Relaxed point defects in AgInS2 (Pna21)

Each is one defect in a periodic cell, named by the atoms that it adds and removes. Nearby atoms may have rearranged, and its site needn't be the most stable one. Unless it was free, the lattice is the bulk crystal's, which may come from another functional.

One interstitial P atom (Ag12In12PS24, charge -3), loosely relaxed in r2SCAN:
49
Lattice="-7.0493 0 6.7441 0 -8.2986 6.7441 7.0493 8.2986 6.7441" pbc="T T T"
S 0.469 0.907 2.52
Ag -0.613 -1.387 3.322
S -0.359 -5.202 5.723
S -0.424 3.218 5.676
S -3.882 1.162 5.814
S -0.542 -1.006 5.854
S 3.007 0.726 5.997
S 2.835 5.29 5.98
S -3.856 -2.942 6.157
In 0.58 -3.087 6.621
In -2.842 -0.839 6.811
Ag 0.661 1.22 6.779
Ag 3.686 3.014 6.805
S -6.463 -3.268 8.857
S 0.457 -3.204 9.082
S 4.097 7.422 9.072
S 0.189 1.113 9.226
S -2.939 -5.149 9.272
S -3.114 -0.923 9.25
S 4.319 3.156 9.276
S 3.623 -0.501 9.451
S -3.373 3.043 9.458
In -0.569 -5.269 9.995
Ag -0.671 -1.154 9.964
In -4.037 -7.215 10.078
Ag -4.264 -3.039 10.099
Ag 2.881 -2.847 10.119
In -0.895 3.245 10.062
In 2.467 1.671 10.222
In -4.3 0.965 10.319
Ag 3.667 5.372 10.375
S 1.439 4.107 10.533
S -0.631 -0.88 12.447
S -4.138 -3.052 12.615
S -0.98 3.059 12.646
S -0.54 7.19 12.646
S 2.952 1.145 12.677
In 0.652 4.926 12.933
In 4.102 -0.957 13.305
Ag -6.264 -7.343 13.468
In 0.471 -2.89 13.465
Ag 0.493 1.163 13.49
Ag 4.342 3.133 13.455
Ag -2.682 -4.907 13.72
In -2.72 -1.31 13.878
P -1.121 -2.919 15.32
S 0.661 0.935 16.072
In -0.406 3.062 16.698
Ag -0.831 -1.087 16.891

One interstitial P atom (Ag12In12PS24, charge -1), loosely relaxed in r2SCAN:
49
Lattice="-7.0493 0 6.7441 0 -8.2986 6.7441 7.0493 8.2986 6.7441" pbc="T T T"
S 0.334 1.262 2.578
Ag -0.759 -0.873 3.419
S -4.093 1.016 5.832
S 2.973 1.065 5.752
S -0.617 -5.118 5.861
S -0.581 3.233 5.852
S 2.976 5.186 5.932
S -0.718 -1.043 5.963
Ag 0.583 1.07 6.591
Ag 4.207 3.052 6.716
In 0.478 -3.068 6.75
In -3.051 -1.021 6.838
S 4.015 -0.974 8.823
S 0.642 -3.198 9.204
P -3.8 -1.114 9.214
S 0.626 1.121 9.164
S 4.053 3.092 9.246
S 3.907 7.333 9.162
S -3.131 -5.149 9.288
S -2.947 3.179 9.337
S 0.472 5.134 9.258
In 2.995 0.964 9.906
In -4.296 1.192 10.007
In -4.179 -7.235 10.116
In -0.791 -4.968 10.119
In -0.591 3.065 10.084
In 6.353 3.112 10.128
Ag 2.876 5.169 10.097
Ag -4.691 -3.316 10.197
Ag 3 -2.871 10.16
S -2.147 -1.544 10.416
Ag 0.314 -0.964 10.494
S 3.136 1.004 12.404
S -0.471 3.116 12.555
S 2.847 5.25 12.617
S -0.631 7.274 12.594
S -4.267 -3.153 12.679
In -2.838 -1.069 12.896
S -0.278 -0.925 12.993
In 4.08 -1.026 13.436
In 0.508 5.224 13.409
Ag -6.481 -7.218 13.531
Ag -2.968 -5.189 13.547
In 0.63 -3.121 13.533
Ag 4.021 3.17 13.498
Ag 0.931 1.286 13.62
S 0.092 5.211 15.858
S 0.51 1.098 16.104
Ag -0.808 -1.077 16.775

One interstitial P atom (Ag12In12PS24, charge +1), loosely relaxed in r2SCAN:
49
Lattice="-7.0493 0 6.7441 0 -8.2986 6.7441 7.0493 8.2986 6.7441" pbc="T T T"
S 0.342 0.939 2.843
Ag -0.828 -1.223 3.58
S 2.994 1.041 5.574
S -0.602 -5.074 5.768
S -3.852 0.67 5.82
S -0.541 3.206 5.992
S 2.904 5.201 5.979
S -0.507 -1.097 6.059
Ag 4.134 3.032 6.647
Ag 0.75 1.1 6.748
In 0.653 -3.17 6.763
In -2.786 -1.38 6.913
Ag 0.037 -7.045 7.15
S 4.044 -0.963 9.124
S 0.541 -3.258 9.237
S -6.614 -3.123 9.223
S 4.115 3.067 9.218
S 3.944 7.285 9.235
S -2.905 -1.111 9.327
S 0.638 1.061 9.298
S 0.561 5.218 9.298
S -2.956 -5.165 9.385
S -2.794 3.231 9.567
In -4.111 1.025 9.74
In -4.129 -7.222 10.002
In 6.444 3.091 10.023
Ag -4.281 -3.094 10.125
In 2.989 1.038 10.087
Ag 2.883 -2.947 10.208
Ag -0.455 -1.091 10.169
In -0.401 3.118 10.173
Ag 2.955 5.105 10.18
In -0.624 -5.186 10.26
S -4.092 -2.966 12.64
S 3.043 0.968 12.571
S -0.461 3.162 12.647
S -0.562 -1.004 12.703
S 2.927 5.088 12.725
S -0.592 7.313 12.753
In -2.95 -0.868 13.378
In 4.076 -1.078 13.492
Ag 0.683 1.072 13.546
In 0.564 5.235 13.495
In 0.572 -3.027 13.567
Ag 4.166 2.992 13.608
Ag -2.781 -4.702 13.88
P -4.602 -6.353 14.01
S 0.562 1.029 16.095
Ag -0.7 -1.069 16.957

One interstitial P atom (Ag12In12PS24, charge +3), loosely relaxed in r2SCAN:
49
Lattice="-7.0493 0 6.7441 0 -8.2986 6.7441 7.0493 8.2986 6.7441" pbc="T T T"
S 0.626 1.156 2.576
Ag -0.669 -0.902 2.896
S 3.231 1.029 5.845
S -0.533 -5.049 5.865
S -4.093 0.987 5.863
S -0.602 3.21 5.894
S 2.94 5.154 6.023
S -0.589 -0.898 6.46
Ag 0.96 1.443 6.59
In -3.258 -1.133 6.706
In 0.67 -3.218 6.95
Ag 4.268 3.165 6.857
P -0.971 0.507 8.022
S -6.532 -3.057 9.201
S 3.971 -1.267 9.164
S 0.497 5.231 9.231
S -2.942 -5.298 9.319
S -3.145 -1.093 9.253
S 0.694 1.074 9.267
S -2.928 3.06 9.311
S 3.947 7.195 9.3
S 0.444 -3.083 9.383
S 4.179 3.035 9.368
In -4.136 -7.317 10.116
Ag -4.204 -3.283 10.123
Ag -0.797 -0.87 10.107
In -4.11 1.053 10.138
In 6.567 3.193 10.119
In -0.63 -5.186 10.157
In 3.576 0.85 10.233
In -0.626 3.267 10.15
Ag 2.841 5.051 10.18
Ag 2.805 -3.292 10.27
S -0.591 -1.071 12.598
S 2.982 0.896 12.589
S -0.456 3.09 12.581
S -4.162 -3.091 12.653
S 2.916 5.05 12.712
S -0.621 7.243 12.704
In -2.922 -1.11 13.445
In 0.534 5.176 13.45
Ag -6.516 -7.198 13.488
Ag -3.028 -5.207 13.534
In 0.588 -3.078 13.492
Ag 4.177 2.912 13.541
In 4.088 -1.102 13.56
Ag 0.582 0.983 13.563
S 0.558 1.079 16.084
Ag -0.761 -0.977 16.905

One interstitial P atom (Ag12In12PS24, charge -2, atomic moments summing to 0.7 μB), loosely relaxed in r2SCAN:
49
Lattice="-7.0493 0 6.7441 0 -8.2986 6.7441 7.0493 8.2986 6.7441" pbc="T T T"
S 0.386 1.277 2.775
Ag -0.627 -1.003 3.372
S -3.906 1.026 5.598
S 2.827 1.123 5.932
S 2.942 5.146 5.94
S -0.424 -5.318 6.001
S -0.618 -1.096 5.979
In -3.001 -1.16 6.554
Ag 0.413 1.154 6.73
Ag 4.308 2.995 6.707
In 0.514 -3.153 6.809
P -4.753 -0.949 8.249
S 3.928 -1.076 8.967
S 4.016 7.359 9.082
S -3.109 -5.008 9.229
S 0.46 5.136 9.243
S -6.759 -3.264 9.326
S 0.473 -3.112 9.282
S 0.6 1.135 9.297
S 4.167 2.987 9.261
S -2.946 2.957 9.412
Ag 2.926 5.15 9.806
In -4.11 -7.163 9.925
In 2.98 0.952 9.97
Ag 2.908 -3.154 10.121
Ag -4.349 -2.75 10.065
In -4.148 0.842 10.135
In -0.817 -5.023 10.189
In -0.587 3.115 10.204
In 6.435 2.981 10.269
S -2.544 -1.097 10.499
Ag -0.029 -0.955 10.527
S 2.989 5.07 12.323
S 3.075 0.988 12.46
S -0.398 3.412 12.645
S -0.622 7.314 12.55
S -0.688 -4.993 12.672
S -4.236 -3.152 12.711
In -2.932 -0.995 13.089
S -0.359 -0.883 13.055
In 4.106 -1.068 13.355
Ag 4.173 3.148 13.439
In 0.599 -3.077 13.522
Ag 0.783 1.392 13.527
Ag -3.1 -5.233 13.644
In 0.835 5.517 13.592
Ag -6.155 -7.417 13.711
S 0.553 1.032 16.039
Ag -0.804 -1.061 16.76

One interstitial P atom (Ag12In12PS24, atomic moments summing to 0.7 μB), loosely relaxed in r2SCAN:
49
Lattice="-7.0493 0 6.7441 0 -8.2986 6.7441 7.0493 8.2986 6.7441" pbc="T T T"
S 0.365 1.204 2.567
Ag -0.739 -0.952 3.379
S -0.578 -5.134 5.847
S -4.081 1.012 5.802
S 2.951 1.061 5.815
S -0.592 3.224 5.84
S -0.663 -1.043 5.929
S 2.931 5.201 5.93
In -3.024 -1.061 6.649
Ag 0.541 1.091 6.672
Ag 4.185 3.092 6.72
In 0.474 -3.084 6.751
S 3.997 -0.95 8.929
P -3.685 -0.9 9.079
S 0.6 -3.222 9.206
S -6.745 -3.104 9.155
S 0.592 1.101 9.233
S 0.452 5.142 9.24
S 3.933 7.322 9.16
S -3.101 -5.168 9.272
S 4.093 3.13 9.253
S -2.961 3.198 9.342
In 2.987 1.036 9.942
In -4.177 -7.246 10.079
In -0.774 -5.055 10.108
Ag -4.46 -3.112 10.147
In -4.335 1.295 10.111
In -0.6 3.087 10.105
In 6.404 3.115 10.117
Ag 2.845 5.183 10.07
Ag 2.956 -2.882 10.162
S -2.296 -1.66 10.362
Ag 0.183 -1.039 10.457
S 3.087 0.999 12.433
S -0.492 3.132 12.574
S 2.858 5.195 12.599
S -0.628 7.271 12.624
S -4.248 -3.154 12.714
S -0.387 -0.935 12.932
In -2.91 -1.06 13.076
In 4.071 -1.028 13.427
In 0.52 5.225 13.41
Ag -6.457 -7.229 13.52
In 0.589 -3.11 13.517
Ag 4.073 3.127 13.488
Ag -2.964 -5.215 13.556
Ag 0.863 1.248 13.607
S 0.511 1.075 16.092
Ag -0.789 -1.074 16.815

One interstitial P atom (Ag12In12PS24, charge +2, atomic moments summing to 0.6 μB), loosely relaxed in r2SCAN:
49
Lattice="-7.0493 0 6.7441 0 -8.2986 6.7441 7.0493 8.2986 6.7441" pbc="T T T"
S 0.629 1.133 2.591
Ag -0.638 -0.956 2.793
S -4.101 0.976 5.831
S 3.403 0.979 5.79
S -0.528 -5.045 5.878
S -0.643 3.228 5.862
S 2.934 5.152 6.014
Ag 1.179 1.699 6.264
S -0.52 -0.734 6.609
In -3.151 -1.073 6.749
Ag 4.28 3.163 6.849
In 0.579 -3.107 6.907
P -0.788 0.262 8.506
S 0.91 1.497 8.928
S -6.55 -3.138 9.221
S -3.42 -1.218 9.222
S 3.967 -1.176 9.25
S 0.481 5.304 9.233
S 3.958 7.222 9.244
S -2.967 -5.307 9.279
S -2.913 3.047 9.333
S 0.492 -3.178 9.367
S 4.144 3.05 9.357
In -4.155 -7.323 10.092
In -0.661 -5.228 10.135
In 3.171 0.936 10.144
In -4.068 0.995 10.105
In 6.496 3.134 10.134
In -0.588 3.291 10.124
Ag 2.842 5.086 10.125
Ag -4.247 -3.394 10.271
Ag 2.867 -3.272 10.254
Ag -1.053 -1.421 10.267
S 2.972 0.934 12.584
S -0.434 3.136 12.565
S -0.612 -1.091 12.68
S 2.957 5.141 12.656
S -0.602 7.247 12.74
S -4.178 -3.145 12.762
Ag -6.501 -7.183 13.513
In 0.58 -3.095 13.503
In -2.94 -1.161 13.531
In 4.077 -1.085 13.498
Ag 0.593 1.005 13.525
Ag 4.14 3.003 13.49
In 0.601 5.191 13.472
Ag -2.992 -5.29 13.57
S 0.544 1.073 16.063
Ag -0.726 -0.954 16.956

One interstitial C atom (Ag12CIn12S24, charge +2), loosely relaxed in r2SCAN:
49
Lattice="-7.0493 0 6.7441 0 -8.2986 6.7441 7.0493 8.2986 6.7441" pbc="T T T"
S 0.538 0.832 2.701
Ag -0.806 -1.184 3.55
S 3.052 1.169 5.761
S -0.469 -5.09 5.928
S -0.43 3.238 5.888
S 2.968 5.254 6.009
S -0.666 -0.989 6.067
S -4.213 0.692 6.203
In 0.613 -3.022 6.738
Ag 0.67 1.098 6.775
Ag 4.162 3.157 6.829
C -3.439 2.091 6.879
Ag 0.309 -7.199 6.967
In -2.879 -1.405 7.001
S -3.086 2.32 8.498
S 0.533 -3.229 9.193
S 4.125 -1.048 9.209
S 0.36 5.303 9.225
S -6.545 -3.136 9.323
S 0.731 1.027 9.335
S -2.74 -5.496 9.44
S -2.877 -1.387 9.431
S 4.169 3.051 9.355
S 3.908 7.133 9.373
Ag -4.149 -3.567 9.963
In -4.141 0.617 10.091
In -0.342 -5.302 10.193
Ag -0.434 -1.098 10.248
In 3.106 0.962 10.17
In 6.503 3.113 10.203
Ag 2.705 4.979 10.152
In -4.077 -7.376 10.282
In 0.172 3.168 10.299
Ag 2.569 -2.607 10.366
S -4.312 -2.494 12.391
Ag -2.974 -4.466 12.527
S 3.087 0.992 12.646
S -0.495 3.135 12.631
S 2.875 5.074 12.722
S -0.505 -0.918 12.764
S -0.606 7.22 12.83
In 0.603 -3.009 13.476
In -2.872 -0.809 13.485
In 4.097 -1.026 13.636
Ag 4.202 3.058 13.637
In 0.546 5.168 13.607
Ag 0.752 1.145 13.67
S 0.653 1.078 16.198
Ag -0.651 -0.912 17.089

One interstitial C atom (Ag12CIn12S24, charge +4), loosely relaxed in r2SCAN:
49
Lattice="-7.0493 0 6.7441 0 -8.2986 6.7441 7.0493 8.2986 6.7441" pbc="T T T"
S 0.456 0.782 2.642
Ag -0.899 -1.253 3.516
S -0.453 -5.215 5.853
S 3.051 1.084 5.918
S -0.365 3.009 5.859
S 3.008 5.134 5.879
S -0.693 -1.058 6.011
S -4.019 1.211 6.456
In 0.455 -3.131 6.749
Ag 0.447 -7.292 6.888
Ag 0.713 0.871 6.881
Ag 4.249 3.133 6.874
In -2.892 -1.294 7.06
C -3.335 2.277 7.462
S -3.1 2.693 9.003
S 3.929 7.278 9.143
S 0.473 -3.307 9.205
S 0.436 5.138 9.173
S -2.88 -5.124 9.318
S -6.572 -3.149 9.273
S 4.098 -1.012 9.279
S 0.677 0.91 9.392
S 4.083 3.141 9.378
S -2.866 -1.12 9.482
In -0.515 -5.368 10.103
In 6.439 3.119 10.122
Ag 2.791 5.226 10.13
Ag -4.239 -3.165 10.186
Ag 2.583 -2.711 10.236
In 3.059 1.034 10.162
Ag -0.42 -1.242 10.312
In -4.346 0.637 10.301
In 0.004 3.051 10.261
S -0.451 3.062 12.64
S -4.255 -2.813 12.691
S 3.138 1 12.653
S 2.89 5.271 12.671
S -0.51 7.193 12.707
S -0.506 -1.083 12.794
Ag -2.599 -4.482 12.875
In 0.678 -3.157 13.444
In 4.172 -1.129 13.409
Ag 4.201 3.232 13.446
In -2.847 -0.916 13.57
Ag 0.81 1.013 13.61
In 0.563 5.137 13.555
In 2.863 1.149 16.02
S 0.468 1.005 16.138
Ag -0.622 -1.163 16.967

One interstitial C atom (Ag12CIn12S24), loosely relaxed in r2SCAN:
49
Lattice="-7.0493 0 6.7441 0 -8.2986 6.7441 7.0493 8.2986 6.7441" pbc="T T T"
S 0.482 1.029 2.622
Ag -0.552 -1.217 3.444
S -0.492 -5.157 5.756
S -4.115 0.947 5.868
S 2.963 1.029 5.854
S -0.572 3.148 5.899
S -0.613 -1.045 5.97
S 2.76 5.245 6.043
In 0.498 -3.123 6.75
Ag 4.092 3.174 6.707
In -2.947 -1.01 6.818
Ag 0.594 1.067 6.809
S -6.605 -3.191 8.984
C 0.183 4.906 9.135
S 0.379 -3.169 9.223
S 3.842 -1.022 9.207
S 4.135 7.39 9.213
S -3.069 -0.978 9.291
S 0.53 1.061 9.345
S -3.118 3.096 9.301
S 4.11 3.063 9.281
S -3.017 -5.211 9.4
In -0.748 3.118 10.017
In 6.507 3.095 10.004
In -4.164 -7.288 10.129
Ag -4.331 -3.079 10.114
In -4.211 1.042 10.121
In 2.872 1.084 10.149
In -0.656 -5.213 10.175
Ag -0.667 -1.056 10.204
S 1.091 5.75 10.228
Ag 2.722 -3.135 10.254
Ag 3.652 5.234 10.451
S -0.596 3.118 12.514
S 2.953 1.013 12.62
S -0.712 7.294 12.644
S -4.209 -3.083 12.671
S -0.681 -1.076 12.749
S 3.072 5.143 12.907
In 0.57 5.196 13.158
In -3.051 -1.039 13.441
Ag -2.983 -5.211 13.491
In 4.013 -1.054 13.492
Ag 0.546 1.058 13.516
Ag -6.503 -7.254 13.577
Ag 4.291 2.934 13.632
In 0.417 -3.105 13.7
S 0.53 0.984 16.069
Ag -0.922 -1.22 16.772

One interstitial C atom (Ag12CIn12S24, charge -2), loosely relaxed in r2SCAN:
49
Lattice="-7.0493 0 6.7441 0 -8.2986 6.7441 7.0493 8.2986 6.7441" pbc="T T T"
S 0.447 1.233 2.695
Ag -0.661 -0.993 3.362
S -0.565 -5.181 5.808
S -4.079 1.057 5.827
S -0.453 3.186 5.824
S -0.693 -1.017 5.909
S 3.003 0.911 5.908
S 3.044 5.119 6.12
In -3.023 -1.001 6.714
In 0.345 -3.101 6.919
Ag 0.598 1.046 6.859
Ag 4.223 2.925 6.985
C 0.265 -2.907 9.061
S -3.448 -1.015 9.163
S -3.002 3.013 9.249
S 0.544 5.144 9.192
S -2.832 -5.127 9.285
S -6.73 -3.226 9.27
S 3.934 7.265 9.304
S 1.789 -2.092 9.361
S 0.276 1.046 9.36
S 3.919 2.735 9.46
Ag -1.076 -1.313 9.842
In -3.994 -7.139 10.087
In -0.387 -4.701 10.051
In 2.583 0.374 10.078
In 6.283 2.959 10.094
In -0.653 3.162 10.095
Ag 2.954 4.954 10.132
Ag -4.31 -3.255 10.189
In -4.259 1.077 10.185
Ag 3.881 -3.053 10.393
S -0.663 -1.136 12.504
S 2.974 0.876 12.559
S -0.534 3.141 12.598
S -4.301 -3.097 12.72
S 2.871 5.208 12.711
S -0.56 7.278 12.866
Ag -2.856 -5.098 13.401
In 0.597 -3.061 13.429
Ag 0.548 0.911 13.442
In -2.975 -1.191 13.542
Ag 4.091 3.021 13.476
In 4.087 -1.059 13.574
In 0.539 5.155 13.556
Ag -6.397 -7.124 13.673
S -2.42 -0.834 15.921
S 0.704 1.118 16.007
Ag -0.166 -1.018 17.134

One interstitial C atom (Ag12CIn12S24, charge -1, atomic moments summing to 0.6 μB), loosely relaxed in r2SCAN:
49
Lattice="-7.0493 0 6.7441 0 -8.2986 6.7441 7.0493 8.2986 6.7441" pbc="T T T"
S 0.516 1.024 2.623
Ag -0.649 -1.109 3.479
S -0.606 3.097 5.757
S -0.56 -5.153 5.906
S -4.07 1.024 5.853
S 2.956 1.008 5.864
S -0.671 -1.112 6.009
S 3.162 5.125 6.216
In -3.032 -1.045 6.708
Ag 0.538 1.042 6.742
Ag 4.341 2.881 6.901
In 0.416 -3.128 7.059
S 0.451 5.102 8.859
C 0.124 -3.391 9.167
S -6.648 -3.199 9.205
S -3.218 -1.036 9.198
S 4.168 -0.898 9.247
S -3.12 -5.211 9.294
S 0.562 1.017 9.294
S -2.914 3.026 9.257
S 4.001 7.32 9.298
S 4.046 3.078 9.414
In -0.73 -5.169 10
Ag -0.902 -1.103 10.044
In -0.513 3.132 9.957
In -4.195 -7.258 10.121
In 2.887 0.992 10.145
In -4.175 1.067 10.128
Ag 2.67 5.22 10.065
In 6.402 3.07 10.184
Ag -4.3 -3.134 10.271
S 1.165 -2.603 10.273
Ag 3.699 -3.115 10.459
S -0.456 3.138 12.467
S 2.951 0.942 12.631
S 2.849 5.224 12.632
S -0.741 -0.979 12.667
S -0.571 7.267 12.704
S -4.311 -3.035 12.8
In 0.625 -3.086 12.922
Ag -2.958 -5.092 13.429
In -3.039 -1.053 13.527
Ag 4.068 3.108 13.484
In 0.514 5.172 13.474
Ag -6.422 -7.211 13.588
In 4.14 -1.014 13.563
Ag 0.544 1.028 13.576
S 0.495 1.016 16.12
Ag -0.495 -1.282 16.912

One interstitial C atom (Ag12CIn12S24, charge +1, atomic moments summing to 0.7 μB), loosely relaxed in r2SCAN:
49
Lattice="-7.0493 0 6.7441 0 -8.2986 6.7441 7.0493 8.2986 6.7441" pbc="T T T"
S 0.52 1.049 2.605
Ag -0.63 -1.105 3.453
S -0.532 -5.173 5.843
S -4.131 0.96 5.872
S 2.971 1.026 5.864
S -0.62 3.08 5.874
S -0.659 -1.067 5.979
S 2.772 5.179 6.037
Ag 4.157 3.126 6.712
In 0.482 -3.116 6.782
In -2.989 -1.009 6.821
Ag 0.594 1.018 6.771
C 0.217 4.93 9.03
S -6.598 -3.167 9.186
S 3.879 -1.038 9.233
S 4.061 7.34 9.213
S 0.384 -3.135 9.259
S -3.079 -0.982 9.29
S 0.556 1.08 9.314
S 4.14 3.024 9.274
S -3.047 3.114 9.316
S -3.003 -5.209 9.36
S 1.143 5.847 9.917
In -0.694 3.092 10.037
In -4.128 -7.261 10.142
In -0.645 -5.208 10.133
In -4.179 1.054 10.13
In 2.891 1.054 10.147
In 6.497 3.077 10.115
Ag 2.737 -3.15 10.233
Ag -4.23 -3.096 10.17
Ag -0.686 -0.992 10.19
Ag 3.633 5.15 10.432
S -0.528 3.154 12.518
S 2.959 0.99 12.615
S -4.224 -3.086 12.71
S -0.693 -1.073 12.749
S -0.702 7.218 12.653
S 2.944 5.182 12.858
In 0.513 5.189 13.447
Ag -3.022 -5.206 13.514
In 0.385 -3.161 13.501
In 3.992 -1.084 13.469
In -3.067 -1.046 13.468
Ag 0.554 1.049 13.502
Ag -6.523 -7.308 13.553
Ag 4.179 3.011 13.582
S 0.563 1.022 16.057
Ag -0.846 -1.062 16.787

One interstitial C atom (Ag12CIn12S24, charge +3, atomic moments summing to 0.7 μB), loosely relaxed in r2SCAN:
49
Lattice="-7.0493 0 6.7441 0 -8.2986 6.7441 7.0493 8.2986 6.7441" pbc="T T T"
S 0.497 0.804 2.642
Ag -0.837 -1.226 3.519
S 3.055 1.116 5.792
S -0.35 3.089 5.841
S -0.485 -5.162 5.918
S -0.663 -1.031 6.034
S 2.968 5.215 6
S -4.114 0.924 6.172
In 0.521 -3.09 6.755
Ag 0.723 0.959 6.835
Ag 4.172 3.135 6.832
Ag 0.372 -7.287 6.893
In -2.895 -1.333 6.984
C -3.429 2.213 7.023
S -3.175 2.523 8.608
S 0.535 -3.237 9.212
S 4.123 -1.05 9.224
S 0.325 5.251 9.211
S -6.525 -3.147 9.338
S -2.783 -5.312 9.367
S -2.851 -1.22 9.413
S 0.731 1.003 9.36
S 4.141 3.076 9.359
S 3.885 7.194 9.36
In -4.086 -7.246 10.066
In -0.385 -5.324 10.101
Ag -4.118 -3.35 10.075
In -4.234 0.655 10.137
Ag 2.683 5.023 10.136
In 3.114 0.967 10.176
In 6.477 3.119 10.187
Ag -0.41 -1.118 10.262
In 0.163 3.139 10.33
Ag 2.609 -2.654 10.353
Ag -2.647 -4.438 12.616
S -4.282 -2.7 12.558
S 3.073 0.993 12.653
S -0.481 3.088 12.663
S 2.849 5.176 12.703
S -0.527 -1.02 12.763
S -0.618 7.176 12.811
In 0.615 -3.089 13.481
In -2.879 -0.872 13.507
Ag 4.148 3.128 13.526
In 4.085 -1.039 13.611
In 0.527 5.142 13.626
Ag 0.728 1.047 13.655
S 0.601 1.061 16.19
Ag -0.646 -0.969 17.076

One interstitial Fe atom (Ag12FeIn12S24, charge +2, atomic moments summing to 3.7 μB), loosely relaxed in r2SCAN:
49
Lattice="-7.0493 0 6.7441 0 -8.2986 6.7441 7.0493 8.2986 6.7441" pbc="T T T"
S 0.602 0.993 2.589
Ag -0.722 -0.96 3.565
S -0.553 -5.069 5.833
S -4.165 1.03 5.808
S 3.106 1.023 5.819
S -0.57 3.177 5.86
S 2.895 5.218 6.034
S -0.743 -0.85 6.243
In -3.285 -1.116 6.559
In 0.484 -3.027 6.704
Ag 0.864 1.347 6.817
Ag 4.12 3.122 6.841
Fe -1.264 0.31 8.351
S -2.479 2.347 8.917
S -2.995 -1.132 9.119
S 0.562 -3.302 9.163
S 4.102 -1.079 9.214
S 0.435 5.222 9.25
S -2.892 -5.279 9.302
S -6.613 -3.035 9.274
S 4.119 3.093 9.349
S 3.988 7.261 9.313
S 0.74 1.076 9.384
In -4.159 -7.264 10.075
In -0.568 -5.279 10.138
Ag -4.23 -3.306 10.054
In -4.133 0.9 10.122
In 6.488 3.161 10.102
Ag 2.812 5.139 10.129
In 3.163 0.979 10.156
In -0.473 3.16 10.183
Ag -0.471 -1.382 10.338
Ag 2.574 -2.63 10.399
S -4.242 -2.975 12.59
S 3.013 0.973 12.611
S -0.581 3.161 12.626
S 2.786 5.074 12.676
S -0.651 7.29 12.744
S -0.6 -1.028 12.759
Ag -3.074 -5.037 13.31
Ag -6.533 -7.169 13.539
In 0.527 -3.099 13.525
In -2.968 -1.058 13.482
Ag 0.639 1.108 13.479
Ag 4.151 3.058 13.522
In 0.447 5.225 13.53
In 4.07 -1.037 13.578
S 0.559 1.121 16.018
Ag -0.585 -0.943 16.978

One interstitial Fe atom (Ag12FeIn12S24, charge +4, atomic moments summing to 3.8 μB), loosely relaxed in r2SCAN:
49
Lattice="-7.0493 0 6.7441 0 -8.2986 6.7441 7.0493 8.2986 6.7441" pbc="T T T"
S 0.61 1.063 2.537
Ag -0.685 -0.991 3.032
S -0.556 -5.028 5.848
S -4.17 1.046 5.832
S 3.112 1.038 5.857
S -0.565 3.159 5.901
S 2.9 5.201 6.017
S -0.771 -0.753 6.327
In -3.287 -1.122 6.548
In 0.465 -2.969 6.76
Ag 0.862 1.295 6.835
Ag 4.143 3.153 6.822
Fe -1.315 0.382 8.364
S -2.505 2.346 8.892
S 0.511 -3.247 9.214
S -6.528 -3.098 9.241
S -2.96 -1.108 9.169
S 4.115 -1.099 9.243
S -2.901 -5.269 9.291
S 4.096 3.089 9.328
S 0.458 5.182 9.267
S 3.939 7.251 9.308
S 0.686 0.976 9.432
In -4.165 -7.247 10.087
Ag -4.166 -3.286 10.126
In 6.471 3.161 10.105
Ag 2.82 5.113 10.125
In -0.587 -5.256 10.175
In -4.167 0.892 10.168
In 3.184 0.967 10.167
In -0.486 3.127 10.185
Ag 2.573 -2.65 10.383
Ag -0.513 -1.314 10.372
S -4.26 -2.961 12.636
S 3.01 0.984 12.625
S -0.572 3.11 12.63
S 2.818 5.055 12.671
S -0.641 7.282 12.748
S -0.58 -1.017 12.804
Ag -3.052 -5.023 13.276
Ag -6.532 -7.149 13.456
In 0.537 -3.103 13.529
In -2.954 -1.053 13.504
Ag 0.679 1.115 13.541
Ag 4.184 3.047 13.503
In 0.454 5.192 13.496
In 4.052 -1.056 13.566
S 0.53 1.089 16.063
Ag -0.592 -1.008 16.967

One interstitial Fe atom (Ag12FeIn12S24, atomic moments summing to 2.1 μB), loosely relaxed in r2SCAN:
49
Lattice="-7.0493 0 6.7441 0 -8.2986 6.7441 7.0493 8.2986 6.7441" pbc="T T T"
S 0.44 1.067 2.589
Ag -0.795 -1.064 3.374
S -4.105 1.038 5.656
S -0.483 -5.144 5.824
S -0.443 3.191 5.816
S -0.577 -1.082 5.888
S 2.97 5.193 5.889
S 2.895 0.948 6.044
In 0.574 -3.101 6.727
Ag 4.183 3.059 6.715
In -2.926 -0.859 6.798
Ag 0.376 1.019 6.891
Fe -2.378 0.809 8.872
S 3.95 7.301 9.111
S -2.941 -5.159 9.224
S -6.554 -3.079 9.228
S 0.528 -3.126 9.212
S 4.075 -1.075 9.233
S 0.637 5.258 9.2
S -2.721 2.98 9.295
S 4.173 3.107 9.282
S -2.971 -1.25 9.376
S 0.688 1.128 9.397
In -4.114 -7.214 9.946
In -0.628 -5.128 10.091
Ag 2.893 -3.218 10.096
Ag -0.573 -0.967 10.146
In 3.085 1.023 10.061
In 6.52 3.137 10.089
In -0.396 3.245 10.15
Ag 2.999 5.173 10.219
Ag -4.299 -3.298 10.341
In -4.374 0.892 10.341
S 3.105 1.025 12.539
S -0.45 3.221 12.615
S -0.565 -1.034 12.706
S 2.972 5.359 12.733
S -0.55 7.285 12.665
S -4.074 -3.183 12.825
In 4.136 -1.048 13.392
Ag 0.716 1.089 13.408
Ag 4.158 3.213 13.413
Ag -2.81 -5.441 13.533
In 0.627 -3.069 13.464
In -2.922 -1.089 13.49
In 0.627 5.27 13.494
Ag -6.374 -7.213 13.557
S 0.572 1.114 15.954
Ag -0.578 -0.991 16.862
